Relaxed structures: GaAs0.75P0.25/AlP on AlP(001)

Each layer is strained to the substrate's lattice, and an alloy is one quasirandom cell.

Bulk GaAs0.75P0.25, strained in its (001) plane (12 As, 16 Ga and 4 P atoms), relaxed in r2SCAN+rVV10:
32
Lattice="7.7259 0 0 0 7.7259 0 0 0 11.4218" pbc="T T T"
Ga 3.873 0 0.7
Ga 3.914 3.864 0.744
Ga 7.717 7.718 0.71
Ga 7.674 3.871 0.751
As 1.937 3.872 2.153
P 5.787 3.873 2.156
As 1.939 7.716 2.152
As 5.788 7.718 2.155
Ga 5.792 1.975 3.533
Ga 1.932 1.932 3.59
Ga 1.978 5.792 3.632
Ga 5.754 5.753 3.574
As 3.884 1.937 5.009
As 7.703 1.937 5.009
P 3.888 5.786 5.009
As 7.708 5.789 5.009
Ga 3.907 3.904 6.421
Ga 3.914 7.682 6.412
Ga 7.682 3.865 6.461
Ga 7.674 7.724 6.454
As 1.94 3.869 7.839
P 5.785 3.869 7.838
As 1.94 7.719 7.842
P 5.784 7.719 7.839
Ga 5.785 1.932 9.194
Ga 5.793 5.794 9.201
Ga 1.939 1.94 9.285
Ga 1.931 5.786 9.294
As 3.888 1.942 10.698
As 7.7 1.941 10.696
As 3.888 5.784 10.696
As 7.699 5.785 10.694

A superlattice of the two layers (24 Al, 18 As, 24 Ga and 30 P atoms), relaxed in r2SCAN:
96
Lattice="7.7259 0 0 0 7.7259 0 0 0 33.5209" pbc="T T T"
Ga 3.861 0 0.685
Ga 3.9 3.865 0.729
Ga 7.69 3.877 0.746
Ga 0.004 7.713 0.702
P 5.786 3.876 2.134
As 5.787 7.717 2.133
As 1.941 3.874 2.16
As 1.942 7.714 2.156
Ga 5.793 1.976 3.514
Ga 1.933 1.931 3.587
Ga 1.98 5.794 3.632
Ga 5.754 5.754 3.557
As 3.889 1.937 4.999
As 7.699 1.937 5
P 3.893 5.788 5.004
As 7.704 5.789 5
Ga 3.909 3.904 6.414
Ga 3.916 7.684 6.406
Ga 7.674 7.725 6.447
Ga 7.68 3.865 6.454
As 1.94 3.869 7.834
P 5.785 3.869 7.833
As 1.94 7.719 7.837
P 5.785 7.719 7.835
Ga 5.785 1.932 9.189
Ga 5.792 5.794 9.196
Ga 1.938 1.939 9.283
Ga 1.93 5.786 9.291
As 3.89 1.942 10.695
As 7.697 1.94 10.694
As 3.89 5.785 10.693
As 7.696 5.785 10.692
Ga 3.875 0 12.122
Ga 7.711 7.718 12.132
Ga 3.916 3.864 12.164
Ga 7.669 3.871 12.171
As 1.936 3.872 13.563
P 5.787 3.873 13.586
As 1.937 7.715 13.564
As 5.787 7.717 13.587
Ga 1.931 1.933 14.998
Ga 5.792 1.976 14.969
Ga 1.975 5.791 15.039
Ga 5.753 5.752 15.01
As 3.869 1.938 16.437
As 7.717 1.939 16.438
P 3.871 5.785 16.435
As 7.72 5.786 16.436
Al 3.872 7.682 17.84
Al 0.001 3.865 17.897
Al 3.862 3.904 17.856
Al 7.717 7.723 17.881
P 1.942 3.871 19.239
P 5.784 3.871 19.239
P 1.942 7.717 19.219
P 5.783 7.717 19.236
Al 1.942 1.927 20.59
Al 5.784 1.931 20.594
Al 1.933 5.798 20.605
Al 5.793 5.795 20.61
P 0.001 1.93 21.949
P 3.862 1.93 21.968
P 0.001 5.796 21.967
P 3.862 5.796 21.972
Al 0 0.004 23.326
Al 3.863 0.001 23.333
Al 0.001 3.859 23.325
Al 3.862 3.862 23.332
P 1.93 0.001 24.693
P 5.796 0.001 24.693
P 1.93 3.862 24.694
P 5.796 3.862 24.693
Al 1.931 1.931 26.058
Al 5.795 1.931 26.059
Al 1.931 5.795 26.057
Al 5.795 5.795 26.058
P 0.001 1.93 27.423
P 3.862 1.93 27.423
P 0.001 5.796 27.423
P 3.862 5.796 27.424
Al 0.004 0.001 28.791
Al 3.86 0.002 28.793
Al 0 3.863 28.783
Al 3.864 3.862 28.785
P 1.93 3.861 30.146
P 5.796 3.861 30.147
P 1.93 0.002 30.167
P 5.796 0.003 30.151
Al 1.927 1.943 31.526
Al 5.8 1.933 31.517
Al 1.932 5.783 31.517
Al 5.795 5.793 31.507
P 3.868 1.944 32.871
P 7.722 1.943 32.894
P 3.868 5.784 32.867
P 7.722 5.783 32.87
